Relaxed structures from a DFT study of the Σ39 (752)[-111] symmetric tilt grain boundary in fcc Rh

They can include metastable forms and reference structures, such as a clean host or a free molecule. Learned potentials proposed many of the starting structures, and made any amorphous part.

One form of the boundary (Rh112), relaxed in r2SCAN:
112
Lattice="6.5829 0 0 0 9.6897 0 0 0 24.7946" pbc="T T T"
Rh 5.474 5.026 0.032
Rh 1.1 0.931 0.23
Rh 3.281 6.514 0.432
Rh 5.481 2.422 0.696
Rh 1.096 8.009 0.865
Rh 3.286 3.907 1.084
Rh 5.481 9.503 1.326
Rh 1.097 5.403 1.517
Rh 3.295 1.312 1.754
Rh 5.486 6.894 1.974
Rh 1.097 2.796 2.151
Rh 3.288 8.378 2.372
Rh 5.486 4.287 2.609
Rh 1.102 0.187 2.799
Rh 3.297 5.783 3.041
Rh 5.487 1.681 3.261
Rh 1.102 7.268 3.429
Rh 3.302 3.176 3.693
Rh 5.483 8.758 3.896
Rh 1.109 4.664 4.093
Rh 3.29 0.563 4.331
Rh 5.459 6.152 4.526
Rh 1.105 2.073 4.687
Rh 3.288 7.625 4.999
Rh 5.5 3.529 5.214
Rh 1.107 9.098 5.378
Rh 3.281 5.027 5.652
Rh 5.462 0.93 5.79
Rh 1.064 6.556 5.928
Rh 3.345 2.424 6.345
Rh 5.486 7.982 6.535
Rh 1.101 3.849 6.741
Rh 3.292 9.47 6.93
Rh 5.508 5.391 7.026
Rh 1.113 1.286 7.093
Rh 5.528 0.228 8.261
Rh 5.552 2.849 8.261
Rh 3.343 4.283 8.261
Rh 1.337 5.899 8.261
Rh 3.647 7.078 8.261
Rh 1.148 8.468 8.261
Rh 1.113 1.286 9.429
Rh 5.508 5.391 9.496
Rh 3.292 9.47 9.592
Rh 1.101 3.849 9.781
Rh 5.486 7.982 9.987
Rh 3.345 2.424 10.178
Rh 1.064 6.556 10.595
Rh 5.462 0.93 10.732
Rh 3.281 5.027 10.87
Rh 1.107 9.098 11.144
Rh 5.5 3.529 11.308
Rh 3.288 7.625 11.523
Rh 1.105 2.073 11.835
Rh 5.459 6.152 11.996
Rh 3.29 0.563 12.191
Rh 1.109 4.664 12.429
Rh 5.483 8.758 12.627
Rh 3.302 3.176 12.829
Rh 1.102 7.268 13.094
Rh 5.487 1.681 13.262
Rh 3.297 5.783 13.482
Rh 1.102 0.187 13.723
Rh 5.486 4.287 13.914
Rh 3.288 8.378 14.151
Rh 1.097 2.796 14.371
Rh 5.486 6.894 14.548
Rh 3.295 1.312 14.769
Rh 1.097 5.403 15.006
Rh 5.481 9.503 15.197
Rh 3.286 3.907 15.438
Rh 1.096 8.009 15.658
Rh 5.481 2.422 15.826
Rh 3.281 6.514 16.091
Rh 1.1 0.931 16.293
Rh 5.474 5.026 16.491
Rh 3.293 9.127 16.729
Rh 1.124 3.538 16.924
Rh 5.478 7.617 17.085
Rh 3.295 2.065 17.397
Rh 1.082 6.16 17.612
Rh 5.476 0.592 17.776
Rh 3.301 4.663 18.05
Rh 1.121 8.759 18.188
Rh 5.519 3.134 18.325
Rh 3.238 7.266 18.742
Rh 1.097 1.708 18.932
Rh 5.482 5.84 19.138
Rh 3.291 0.22 19.328
Rh 1.075 4.299 19.424
Rh 5.47 8.403 19.49
Rh 5.435 1.221 20.659
Rh 2.936 2.611 20.659
Rh 5.245 3.79 20.659
Rh 3.24 5.407 20.659
Rh 1.031 6.841 20.659
Rh 1.055 9.462 20.659
Rh 5.47 8.403 21.827
Rh 1.075 4.299 21.893
Rh 3.291 0.22 21.989
Rh 5.482 5.84 22.179
Rh 1.097 1.708 22.385
Rh 3.238 7.266 22.575
Rh 5.519 3.134 22.992
Rh 1.121 8.759 23.13
Rh 3.301 4.663 23.267
Rh 5.476 0.592 23.541
Rh 1.082 6.16 23.705
Rh 3.295 2.065 23.921
Rh 5.478 7.617 24.233
Rh 1.124 3.538 24.394
Rh 3.293 9.127 24.588

One form of the boundary (Rh110), relaxed in r2SCAN:
110
Lattice="6.5829 0 0 0 9.6897 0 0 0 24.2326" pbc="T T T"
Rh 6.043 6.706 0.02
Rh 1.645 2.584 0.266
Rh 3.839 8.196 0.444
Rh 6.03 4.083 0.665
Rh 1.646 0 0.887
Rh 3.844 5.607 1.11
Rh 6.035 1.493 1.331
Rh 1.646 7.106 1.508
Rh 3.831 2.983 1.755
Rh 6.033 8.581 1.948
Rh 1.642 4.471 2.159
Rh 3.845 0.379 2.394
Rh 6.025 5.967 2.585
Rh 1.641 1.849 2.839
Rh 3.843 7.475 3.029
Rh 6.026 3.343 3.257
Rh 1.665 8.97 3.483
Rh 3.843 4.847 3.702
Rh 6.05 0.749 3.917
Rh 1.655 6.363 4.035
Rh 3.842 2.221 4.323
Rh 6.034 7.832 4.533
Rh 1.626 3.691 4.745
Rh 3.872 9.347 5.025
Rh 6.088 5.194 5.138
Rh 1.686 1.179 5.493
Rh 3.852 6.801 5.579
Rh 5.936 2.491 5.917
Rh 1.569 8.1 6.057
Rh 3.739 3.881 6.263
Rh 6.106 0.008 6.392
Rh 1.755 5.627 6.457
Rh 5.046 5.627 7.434
Rh 2.815 0.008 7.499
Rh 0.447 3.881 7.629
Rh 4.861 8.1 7.834
Rh 2.644 2.491 7.974
Rh 0.56 6.801 8.313
Rh 4.977 1.179 8.398
Rh 2.796 5.194 8.753
Rh 0.581 9.347 8.866
Rh 4.918 3.691 9.146
Rh 2.743 7.832 9.359
Rh 0.55 2.221 9.568
Rh 4.946 6.363 9.856
Rh 2.758 0.749 9.974
Rh 0.552 4.847 10.189
Rh 4.956 8.97 10.408
Rh 2.735 3.343 10.635
Rh 0.551 7.475 10.862
Rh 4.933 1.849 11.052
Rh 2.733 5.967 11.307
Rh 0.553 0.379 11.498
Rh 4.933 4.471 11.732
Rh 2.742 8.581 11.943
Rh 0.54 2.983 12.136
Rh 4.938 7.106 12.383
Rh 2.743 1.493 12.56
Rh 0.553 5.607 12.781
Rh 4.937 0 13.004
Rh 2.739 4.083 13.226
Rh 0.548 8.196 13.447
Rh 4.937 2.584 13.625
Rh 2.752 6.706 13.871
Rh 0.55 1.109 14.064
Rh 4.941 5.219 14.275
Rh 2.738 9.311 14.51
Rh 0.558 3.723 14.701
Rh 4.942 7.841 14.955
Rh 2.74 2.215 15.145
Rh 0.556 6.347 15.373
Rh 4.918 0.72 15.599
Rh 2.74 4.843 15.818
Rh 0.533 8.941 16.033
Rh 4.928 3.327 16.151
Rh 2.741 7.469 16.439
Rh 0.548 1.857 16.649
Rh 4.956 5.999 16.862
Rh 2.711 0.342 17.141
Rh 0.495 4.495 17.254
Rh 4.897 8.51 17.609
Rh 2.731 2.889 17.695
Rh 0.647 7.198 18.033
Rh 5.014 1.589 18.173
Rh 2.844 5.809 18.379
Rh 0.476 9.682 18.509
Rh 4.828 4.062 18.574
Rh 1.537 4.062 19.55
Rh 3.768 9.682 19.615
Rh 6.136 5.809 19.745
Rh 1.722 1.589 19.951
Rh 3.939 7.198 20.091
Rh 6.023 2.889 20.429
Rh 1.606 8.51 20.514
Rh 3.787 4.495 20.869
Rh 6.002 0.342 20.982
Rh 1.665 5.999 21.262
Rh 3.84 1.857 21.475
Rh 6.033 7.469 21.685
Rh 1.637 3.327 21.972
Rh 3.824 8.941 22.091
Rh 6.031 4.843 22.306
Rh 1.626 0.72 22.525
Rh 3.848 6.347 22.751
Rh 6.032 2.215 22.979
Rh 1.65 7.841 23.169
Rh 3.85 3.723 23.423
Rh 6.03 9.311 23.614
Rh 1.65 5.219 23.848
Rh 3.841 1.109 24.06

One form of the boundary (Rh112), relaxed in r2SCAN:
112
Lattice="6.5829 0 0 0 9.6897 0 0 0 24.6622" pbc="T T T"
Rh 4.936 3.549 0.181
Rh 0.553 9.138 0.373
Rh 2.739 5.053 0.568
Rh 4.927 0.936 0.803
Rh 0.553 6.529 1
Rh 2.734 2.425 1.22
Rh 4.944 8.018 1.437
Rh 0.536 3.912 1.671
Rh 2.738 9.495 1.882
Rh 4.942 5.425 2.081
Rh 0.538 1.29 2.317
Rh 2.763 6.924 2.531
Rh 4.938 2.793 2.772
Rh 0.562 8.389 2.963
Rh 2.757 4.317 3.098
Rh 4.934 0.169 3.371
Rh 0.551 5.784 3.589
Rh 2.721 1.637 3.807
Rh 4.97 7.298 4.075
Rh 0.607 3.143 4.204
Rh 2.782 8.814 4.541
Rh 4.949 4.756 4.638
Rh 0.445 0.437 4.965
Rh 2.666 6.053 5.113
Rh 4.836 1.821 5.325
Rh 0.62 7.651 5.447
Rh 2.855 3.578 5.517
Rh 6.146 3.578 6.486
Rh 3.911 7.651 6.555
Rh 1.544 1.821 6.678
Rh 5.957 6.053 6.889
Rh 3.737 0.437 7.037
Rh 1.657 4.756 7.365
Rh 6.073 8.814 7.461
Rh 3.899 3.143 7.799
Rh 1.679 7.298 7.928
Rh 6.012 1.637 8.196
Rh 3.842 5.784 8.413
Rh 1.643 0.169 8.632
Rh 6.048 4.317 8.904
Rh 3.854 8.389 9.04
Rh 1.646 2.793 9.231
Rh 6.055 6.924 9.472
Rh 3.83 1.29 9.685
Rh 1.65 5.425 9.922
Rh 6.03 9.495 10.12
Rh 3.827 3.912 10.332
Rh 1.652 8.018 10.565
Rh 6.026 2.425 10.782
Rh 3.844 6.529 11.002
Rh 1.635 0.936 11.2
Rh 6.031 5.053 11.435
Rh 3.844 9.138 11.629
Rh 1.644 3.549 11.822
Rh 6.046 7.65 12.064
Rh 3.828 2.04 12.27
Rh 1.647 6.141 12.512
Rh 6.03 0.551 12.704
Rh 3.843 4.637 12.899
Rh 1.656 8.754 13.134
Rh 6.03 3.16 13.331
Rh 3.849 7.264 13.552
Rh 1.639 1.672 13.768
Rh 6.047 5.778 14.002
Rh 3.844 0.195 14.213
Rh 1.641 4.264 14.412
Rh 6.045 8.399 14.649
Rh 3.82 2.766 14.862
Rh 1.645 6.897 15.103
Rh 6.021 1.3 15.294
Rh 3.826 5.373 15.429
Rh 1.649 9.521 15.702
Rh 6.032 3.906 15.92
Rh 3.862 8.053 16.138
Rh 1.613 2.392 16.406
Rh 5.976 6.546 16.535
Rh 3.801 0.876 16.872
Rh 1.634 4.933 16.969
Rh 6.138 9.252 17.296
Rh 3.917 3.637 17.444
Rh 1.747 7.869 17.656
Rh 5.963 2.039 17.778
Rh 3.728 6.112 17.848
Rh 0.437 6.112 18.817
Rh 2.672 2.039 18.887
Rh 5.038 7.869 19.009
Rh 0.625 3.637 19.22
Rh 2.846 9.252 19.368
Rh 4.926 4.933 19.696
Rh 0.51 0.876 19.792
Rh 2.684 6.546 20.13
Rh 4.904 2.392 20.259
Rh 0.571 8.053 20.527
Rh 2.741 3.906 20.744
Rh 4.94 9.521 20.963
Rh 0.535 5.373 21.235
Rh 2.729 1.3 21.371
Rh 4.936 6.897 21.562
Rh 0.528 2.766 21.803
Rh 2.753 8.399 22.016
Rh 4.932 4.264 22.253
Rh 0.553 0.195 22.451
Rh 2.756 5.778 22.663
Rh 4.93 1.672 22.897
Rh 0.557 7.264 23.113
Rh 2.738 3.16 23.333
Rh 4.948 8.754 23.531
Rh 0.552 4.637 23.766
Rh 2.739 0.551 23.961
Rh 4.939 6.141 24.153
Rh 0.537 2.04 24.395
Rh 2.755 7.65 24.601

One form of the boundary (Rh220), relaxed in r2SCAN:
220
Lattice="6.5829 9.6897 0 -6.5829 9.6897 0 0 0 24.3817" pbc="T T T"
Rh 1.09 5.423 0.036
Rh -3.28 11.008 0.194
Rh 3.288 11.002 0.23
Rh -1.098 6.908 0.414
Rh -1.097 16.57 0.443
Rh 1.097 2.809 0.629
Rh 1.098 12.471 0.658
Rh -3.288 8.377 0.842
Rh 3.28 8.372 0.877
Rh -1.09 13.957 1.035
Rh -1.104 4.294 1.088
Rh -5.47 9.889 1.28
Rh 1.095 9.876 1.295
Rh -3.286 5.78 1.512
Rh 3.293 5.783 1.509
Rh -1.105 1.675 1.716
Rh -1.088 11.372 1.685
Rh 1.107 16.951 1.886
Rh 1.098 7.275 2
Rh -3.283 12.87 2.151
Rh 3.289 12.855 2.171
Rh 5.479 8.746 2.354
Rh -1.084 8.769 2.37
Rh 1.095 4.686 2.615
Rh 1.108 14.336 2.579
Rh 3.266 10.247 2.8
Rh -3.281 10.263 2.776
Rh -1.105 6.168 2.98
Rh -1.122 15.828 2.962
Rh 1.094 2.101 3.135
Rh 1.106 11.709 3.25
Rh -3.282 7.625 3.472
Rh 3.292 7.627 3.484
Rh -1.069 13.201 3.634
Rh -1.106 3.519 3.681
Rh -5.476 9.092 3.814
Rh 1.095 9.148 3.95
Rh -3.32 5.016 4.089
Rh 3.275 5.03 4.102
Rh -1.096 10.647 4.238
Rh 5.454 10.618 4.216
Rh 1.045 16.261 4.355
Rh 1.169 6.541 4.665
Rh -3.234 12.127 4.789
Rh 3.299 12.055 4.83
Rh -1.065 7.973 4.977
Rh -1.118 17.64 5.017
Rh 1.113 3.92 5.229
Rh 1.065 13.405 5.244
Rh -3.255 9.498 5.342
Rh -1.079 5.386 5.435
Rh 3.281 9.457 5.356
Rh -1.067 15.063 5.422
Rh -5.453 10.984 5.482
Rh -1.002 2.855 6.631
Rh 3.388 6.945 6.631
Rh -2.965 7.084 6.631
Rh 1.123 8.377 6.631
Rh -5.419 8.453 6.631
Rh 5.561 9.932 6.631
Rh -0.948 9.969 6.631
Rh 1.459 11.099 6.631
Rh -1.108 12.535 6.631
Rh -3.276 13.998 6.631
Rh 3.364 13.971 6.631
Rh 1.362 15.549 6.631
Rh -1.079 5.386 7.827
Rh -5.453 10.984 7.781
Rh -1.067 15.063 7.841
Rh -3.255 9.498 7.921
Rh 3.281 9.457 7.906
Rh 1.113 3.92 8.034
Rh 1.065 13.405 8.019
Rh -1.118 17.64 8.245
Rh -1.065 7.973 8.285
Rh 3.299 12.055 8.432
Rh -3.234 12.127 8.474
Rh 1.169 6.541 8.597
Rh 1.045 16.261 8.907
Rh -1.096 10.647 9.024
Rh 5.454 10.618 9.047
Rh -3.32 5.016 9.173
Rh 3.275 5.03 9.161
Rh 1.095 9.148 9.313
Rh -5.476 9.092 9.448
Rh -1.106 3.519 9.582
Rh -1.069 13.201 9.628
Rh -3.282 7.625 9.791
Rh 3.292 7.627 9.779
Rh 1.106 11.709 10.012
Rh 1.094 2.101 10.128
Rh -1.105 6.168 10.283
Rh -1.122 15.828 10.301
Rh 3.266 10.247 10.462
Rh -3.281 10.263 10.487
Rh 1.095 4.686 10.647
Rh 1.108 14.336 10.684
Rh 5.479 8.746 10.908
Rh -1.084 8.769 10.892
Rh -3.283 12.87 11.112
Rh 3.289 12.855 11.092
Rh 1.098 7.275 11.262
Rh 1.107 16.951 11.377
Rh -1.105 1.675 11.547
Rh -1.088 11.372 11.577
Rh -3.286 5.78 11.75
Rh 3.293 5.783 11.753
Rh -5.47 9.889 11.982
Rh 1.095 9.876 11.968
Rh -1.104 4.294 12.174
Rh -1.09 13.957 12.227
Rh -3.288 8.377 12.42
Rh 3.28 8.372 12.385
Rh 1.097 2.809 12.634
Rh 1.098 12.471 12.605
Rh -1.098 6.908 12.848
Rh -1.097 16.57 12.82
Rh 3.288 11.002 13.033
Rh -3.28 11.008 13.068
Rh 1.09 5.423 13.226
Rh 1.104 15.086 13.279
Rh -1.095 9.503 13.486
Rh 5.47 9.491 13.471
Rh -3.293 13.597 13.7
Rh 3.286 13.599 13.703
Rh 1.088 8.008 13.876
Rh 1.105 17.705 13.906
Rh -1.107 2.429 14.077
Rh -1.098 12.104 14.191
Rh 3.283 6.509 14.342
Rh -3.289 6.525 14.361
Rh -5.479 10.634 14.545
Rh 1.084 10.611 14.561
Rh -1.108 5.043 14.77
Rh -1.095 14.693 14.806
Rh -3.266 9.132 14.991
Rh 3.281 9.116 14.967
Rh 1.122 3.551 15.153
Rh 1.105 13.212 15.171
Rh -1.094 17.278 15.326
Rh -1.106 7.671 15.441
Rh -3.292 11.753 15.675
Rh 3.282 11.755 15.662
Rh 1.069 6.178 15.825
Rh 1.106 15.861 15.872
Rh 5.476 10.287 16.005
Rh -1.095 10.232 16.141
Rh -3.275 14.349 16.293
Rh 3.32 14.364 16.28
Rh 1.096 8.733 16.429
Rh -5.454 8.762 16.406
Rh -1.045 3.119 16.546
Rh -1.169 12.839 16.856
Rh -3.299 7.325 17.021
Rh 3.234 7.252 16.98
Rh 1.118 1.739 17.208
Rh 1.065 11.407 17.168
Rh -1.065 5.974 17.434
Rh -1.113 15.46 17.419
Rh -3.281 9.923 17.547
Rh 3.255 9.882 17.532
Rh 1.067 4.317 17.613
Rh 1.079 13.993 17.626
Rh 5.453 8.395 17.672
Rh -1.362 3.831 18.822
Rh -3.364 5.409 18.822
Rh 3.276 5.382 18.822
Rh 1.108 6.844 18.822
Rh -1.459 8.28 18.822
Rh -5.561 9.447 18.822
Rh 0.948 9.411 18.822
Rh 5.419 10.926 18.822
Rh -1.123 11.003 18.822
Rh 2.965 12.295 18.822
Rh -3.388 12.434 18.822
Rh 1.002 16.524 18.822
Rh 1.067 4.317 20.031
Rh 5.453 8.395 19.972
Rh 1.079 13.993 20.018
Rh -3.281 9.923 20.097
Rh 3.255 9.882 20.112
Rh -1.065 5.974 20.21
Rh -1.113 15.46 20.225
Rh 1.118 1.739 20.436
Rh 1.065 11.407 20.476
Rh -3.299 7.325 20.623
Rh 3.234 7.252 20.664
Rh -1.169 12.839 20.788
Rh -1.045 3.119 21.098
Rh 1.096 8.733 21.215
Rh -5.454 8.762 21.238
Rh -3.275 14.349 21.352
Rh 3.32 14.364 21.364
Rh -1.095 10.232 21.503
Rh 5.476 10.287 21.639
Rh 1.069 6.178 21.819
Rh 1.106 15.861 21.773
Rh -3.292 11.753 21.969
Rh 3.282 11.755 21.982
Rh -1.106 7.671 22.203
Rh -1.094 17.278 22.319
Rh 1.122 3.551 22.491
Rh 1.105 13.212 22.473
Rh -3.266 9.132 22.653
Rh 3.281 9.116 22.678
Rh -1.095 14.693 22.838
Rh -1.108 5.043 22.875
Rh -5.479 10.634 23.099
Rh 1.084 10.611 23.083
Rh -3.289 6.525 23.283
Rh 3.283 6.509 23.302
Rh -1.098 12.104 23.453
Rh -1.107 2.429 23.567
Rh 1.105 17.705 23.738
Rh 1.088 8.008 23.768
Rh -3.293 13.597 23.944
Rh 3.286 13.599 23.941
Rh -1.095 9.503 24.159
Rh 5.47 9.491 24.173
Rh 1.104 15.086 24.365

One form of the boundary (Rh110), relaxed in r2SCAN:
110
Lattice="6.5829 0 0 0 9.6897 0 0 0 24.2326" pbc="T T T"
Rh 4.933 6.694 0.029
Rh 0.551 2.63 0.219
Rh 2.735 8.188 0.447
Rh 4.956 4.125 0.673
Rh 0.552 0.002 0.892
Rh 2.758 5.594 1.107
Rh 4.946 1.518 1.226
Rh 0.55 7.066 1.513
Rh 2.743 2.987 1.723
Rh 4.918 8.536 1.936
Rh 0.581 4.502 2.216
Rh 2.796 0.349 2.329
Rh 4.977 6.024 2.683
Rh 0.56 1.956 2.769
Rh 2.644 7.336 3.108
Rh 4.861 3.255 3.247
Rh 0.447 8.726 3.453
Rh 5.046 0.783 3.648
Rh 2.815 4.853 3.583
Rh 1.755 0.783 4.624
Rh 6.106 4.853 4.689
Rh 3.739 8.726 4.819
Rh 1.569 3.255 5.025
Rh 5.936 7.336 5.165
Rh 3.852 1.956 5.503
Rh 1.686 6.024 5.589
Rh 6.088 0.349 5.943
Rh 3.872 4.502 6.057
Rh 1.626 8.536 6.336
Rh 6.035 2.987 6.549
Rh 3.842 7.066 6.759
Rh 1.655 1.518 7.047
Rh 6.05 5.594 7.165
Rh 3.843 0.002 7.38
Rh 1.665 4.125 7.599
Rh 6.026 8.188 7.825
Rh 3.843 2.63 8.053
Rh 1.641 6.694 8.243
Rh 6.025 1.122 8.497
Rh 3.845 5.224 8.688
Rh 1.642 9.316 8.923
Rh 6.033 3.736 9.134
Rh 3.831 7.828 9.327
Rh 1.646 2.261 9.573
Rh 6.035 6.338 9.751
Rh 3.844 0.762 9.972
Rh 1.646 4.845 10.194
Rh 6.03 8.928 10.417
Rh 3.839 3.352 10.638
Rh 1.645 7.429 10.815
Rh 6.043 1.861 11.062
Rh 3.841 5.954 11.255
Rh 1.65 0.374 11.466
Rh 6.03 4.466 11.7
Rh 3.85 8.568 11.891
Rh 1.65 2.996 12.146
Rh 6.032 7.06 12.336
Rh 3.848 1.502 12.563
Rh 1.626 5.564 12.789
Rh 6.031 9.687 13.008
Rh 3.825 4.096 13.224
Rh 1.636 8.172 13.342
Rh 6.033 2.624 13.63
Rh 3.84 6.702 13.839
Rh 1.665 1.154 14.052
Rh 6.002 5.187 14.332
Rh 3.787 9.34 14.445
Rh 1.606 3.666 14.799
Rh 6.023 7.734 14.885
Rh 3.938 2.353 15.224
Rh 1.722 6.434 15.363
Rh 6.135 0.964 15.569
Rh 3.768 4.837 15.699
Rh 1.537 8.907 15.764
Rh 4.828 8.907 16.741
Rh 0.477 4.837 16.806
Rh 2.844 0.964 16.936
Rh 5.014 6.434 17.141
Rh 0.647 2.353 17.281
Rh 2.731 7.734 17.619
Rh 4.897 3.666 17.705
Rh 0.495 9.34 18.06
Rh 2.711 5.187 18.173
Rh 4.956 1.154 18.453
Rh 0.548 6.702 18.665
Rh 2.741 2.624 18.875
Rh 4.928 8.172 19.163
Rh 0.533 4.096 19.281
Rh 2.74 9.687 19.496
Rh 4.918 5.564 19.715
Rh 0.556 1.502 19.942
Rh 2.74 7.06 20.169
Rh 4.942 2.996 20.359
Rh 0.558 8.568 20.613
Rh 2.738 4.466 20.804
Rh 4.941 0.374 21.039
Rh 0.55 5.954 21.25
Rh 2.752 1.861 21.443
Rh 4.937 7.429 21.69
Rh 0.548 3.352 21.867
Rh 2.739 8.928 22.088
Rh 4.937 4.845 22.311
Rh 0.553 0.762 22.533
Rh 2.743 6.338 22.754
Rh 4.938 2.261 22.932
Rh 0.54 7.828 23.178
Rh 2.742 3.736 23.371
Rh 4.933 9.316 23.582
Rh 0.553 5.224 23.817
Rh 2.733 1.122 24.008

The cleaved cell (Rh112, net moment 7.3 μB), relaxed in r2SCAN with forces of up to 0.13 eV/Å left:
112
Lattice="6.5829 0 0 0 9.6897 0 0 0 37.6622" pbc="T T F"
Rh 6.107 3.554 6.911
Rh 3.905 7.659 7.117
Rh 1.683 2.097 7.314
Rh 6.045 6.159 7.502
Rh 3.82 0.559 7.677
Rh 1.648 4.685 7.876
Rh 6.058 8.732 8.094
Rh 3.869 3.156 8.236
Rh 1.666 7.262 8.473
Rh 6.035 1.646 8.668
Rh 3.825 5.762 8.872
Rh 1.635 0.166 9.077
Rh 6.039 4.283 9.349
Rh 3.835 8.387 9.555
Rh 1.66 2.793 9.766
Rh 6.057 6.91 10.01
Rh 3.854 1.322 10.2
Rh 1.672 5.428 10.429
Rh 6.056 9.531 10.617
Rh 3.86 3.934 10.816
Rh 1.669 8.041 11.075
Rh 6.041 2.444 11.291
Rh 3.85 6.539 11.5
Rh 1.65 0.951 11.702
Rh 6.039 5.051 11.903
Rh 3.853 9.151 12.112
Rh 1.654 3.553 12.308
Rh 6.048 7.647 12.549
Rh 3.842 2.042 12.76
Rh 1.652 6.136 12.996
Rh 6.043 0.548 13.196
Rh 3.853 4.633 13.387
Rh 1.666 8.756 13.632
Rh 6.046 3.162 13.839
Rh 3.862 7.272 14.047
Rh 1.654 1.677 14.271
Rh 6.06 5.784 14.495
Rh 3.86 0.202 14.719
Rh 1.658 4.271 14.92
Rh 6.06 8.406 15.145
Rh 3.835 2.772 15.363
Rh 1.66 6.899 15.589
Rh 6.032 1.302 15.797
Rh 3.842 5.379 15.921
Rh 1.662 9.52 16.205
Rh 6.046 3.913 16.414
Rh 3.875 8.054 16.627
Rh 1.628 2.404 16.895
Rh 5.994 6.557 17.029
Rh 3.81 0.882 17.371
Rh 1.641 4.949 17.476
Rh 6.163 9.274 17.81
Rh 3.926 3.642 17.943
Rh 1.755 7.842 18.144
Rh 5.974 2.055 18.277
Rh 3.748 6.117 18.346
Rh 0.418 6.111 19.324
Rh 2.668 2.04 19.383
Rh 5.045 7.888 19.495
Rh 0.629 3.644 19.724
Rh 2.839 9.252 19.85
Rh 4.913 4.918 20.197
Rh 0.5 0.861 20.284
Rh 2.676 6.537 20.624
Rh 4.897 2.385 20.767
Rh 0.56 8.041 21.041
Rh 2.735 3.896 21.254
Rh 4.925 9.511 21.461
Rh 0.526 5.365 21.746
Rh 2.716 1.288 21.865
Rh 4.924 6.882 22.059
Rh 0.52 2.757 22.299
Rh 2.746 8.388 22.513
Rh 4.928 4.255 22.748
Rh 0.544 0.188 22.944
Rh 2.744 5.77 23.165
Rh 4.923 1.662 23.393
Rh 0.545 7.258 23.615
Rh 2.732 3.147 23.826
Rh 4.933 8.74 24.028
Rh 0.538 4.618 24.279
Rh 2.727 0.532 24.466
Rh 4.919 6.122 24.665
Rh 0.526 2.028 24.903
Rh 2.733 7.633 25.112
Rh 4.921 3.538 25.356
Rh 0.537 9.136 25.551
Rh 2.723 5.036 25.759
Rh 4.917 0.936 25.961
Rh 0.535 6.525 26.162
Rh 2.725 2.428 26.372
Rh 4.935 8.026 26.586
Rh 0.544 3.919 26.847
Rh 2.739 9.516 27.045
Rh 4.938 5.414 27.232
Rh 0.538 1.308 27.463
Rh 2.741 6.896 27.652
Rh 4.926 2.778 27.896
Rh 0.517 8.372 28.107
Rh 2.723 4.268 28.314
Rh 4.901 0.151 28.586
Rh 0.508 5.748 28.79
Rh 2.719 1.631 28.995
Rh 4.932 7.248 29.188
Rh 0.554 3.141 29.426
Rh 2.741 8.717 29.568
Rh 4.915 4.671 29.785
Rh 0.503 0.544 29.986
Rh 2.728 6.144 30.16
Rh 4.95 2.082 30.349
Rh 0.588 7.645 30.546
Rh 2.792 3.54 30.751

The cleaved cell (Rh112, net moment 7.9 μB), relaxed in r2SCAN:
112
Lattice="6.5829 0 0 0 9.6897 0 0 0 37.6622" pbc="T T F"
Rh 6.061 3.544 6.6
Rh 1.626 2.083 6.992
Rh 6.07 6.121 7.218
Rh 1.643 4.65 7.579
Rh 6.067 8.693 7.811
Rh 3.826 3.161 7.914
Rh 1.642 7.24 8.219
Rh 5.997 1.611 8.354
Rh 3.815 5.771 8.536
Rh 1.644 0.154 8.782
Rh 6.01 4.262 9.047
Rh 3.81 8.36 9.181
Rh 1.635 2.75 9.455
Rh 6.007 6.894 9.685
Rh 3.819 1.269 9.787
Rh 1.645 5.4 10.123
Rh 6.008 9.507 10.282
Rh 3.819 3.892 10.493
Rh 1.644 8.014 10.754
Rh 6.008 2.414 10.951
Rh 3.834 6.516 11.159
Rh 1.629 0.922 11.381
Rh 6.011 5.022 11.58
Rh 3.837 9.13 11.771
Rh 1.626 3.53 11.991
Rh 6.024 7.627 12.235
Rh 3.817 2.031 12.418
Rh 1.627 6.12 12.673
Rh 6.017 0.522 12.866
Rh 3.827 4.625 13.043
Rh 1.639 8.733 13.299
Rh 6.018 3.132 13.502
Rh 3.832 7.249 13.717
Rh 1.623 1.65 13.941
Rh 6.03 5.756 14.171
Rh 3.829 0.171 14.358
Rh 1.63 4.243 14.585
Rh 6.03 8.379 14.825
Rh 3.809 2.744 15.01
Rh 1.63 6.873 15.271
Rh 6.002 1.278 15.466
Rh 3.816 5.355 15.583
Rh 1.635 9.498 15.869
Rh 6.022 3.888 16.077
Rh 3.847 8.028 16.296
Rh 1.605 2.369 16.565
Rh 5.965 6.525 16.709
Rh 3.797 0.852 17.031
Rh 1.621 4.909 17.129
Rh 6.133 9.24 17.481
Rh 3.902 3.617 17.588
Rh 1.747 7.871 17.832
Rh 5.954 2.029 17.942
Rh 3.71 6.093 18.008
Rh 2.676 2.025 19.049
Rh 0.456 6.098 18.985
Rh 5.05 7.828 19.181
Rh 0.635 3.624 19.379
Rh 2.869 9.242 19.525
Rh 4.936 4.927 19.85
Rh 0.513 0.853 19.947
Rh 2.702 6.535 20.302
Rh 4.917 2.378 20.413
Rh 0.582 8.031 20.707
Rh 2.757 3.891 20.901
Rh 4.951 9.498 21.129
Rh 0.552 5.355 21.407
Rh 2.739 1.279 21.534
Rh 4.951 6.872 21.74
Rh 0.545 2.747 21.961
Rh 2.766 8.38 22.186
Rh 4.951 4.248 22.41
Rh 0.567 0.178 22.614
Rh 2.769 5.757 22.837
Rh 4.945 1.657 23.034
Rh 0.573 7.248 23.287
Rh 2.756 3.143 23.469
Rh 4.963 8.735 23.694
Rh 0.566 4.615 23.943
Rh 2.757 0.53 24.127
Rh 4.949 6.113 24.34
Rh 0.551 2.023 24.556
Rh 2.761 7.616 24.783
Rh 4.945 3.519 24.994
Rh 0.563 9.119 25.223
Rh 2.75 5.013 25.416
Rh 4.943 0.925 25.636
Rh 0.563 6.513 25.845
Rh 2.75 2.422 26.048
Rh 4.948 8.009 26.249
Rh 0.568 3.911 26.512
Rh 2.75 9.5 26.696
Rh 4.965 5.406 26.911
Rh 0.567 1.301 27.121
Rh 2.764 6.892 27.351
Rh 4.964 2.786 27.538
Rh 0.558 8.368 27.782
Rh 2.748 4.283 27.974
Rh 4.95 0.158 28.178
Rh 0.542 5.746 28.486
Rh 2.742 1.657 28.605
Rh 4.948 7.22 28.879
Rh 0.557 3.15 29.095
Rh 2.766 8.702 29.306
Rh 4.951 4.62 29.451
Rh 0.567 0.566 29.735
Rh 2.748 6.095 29.861
Rh 4.96 2.04 30.075
Rh 0.571 7.661 30.257
Rh 2.798 3.505 30.448
Rh 4.975 9.156 30.652
Rh 2.801 0.938 31.062
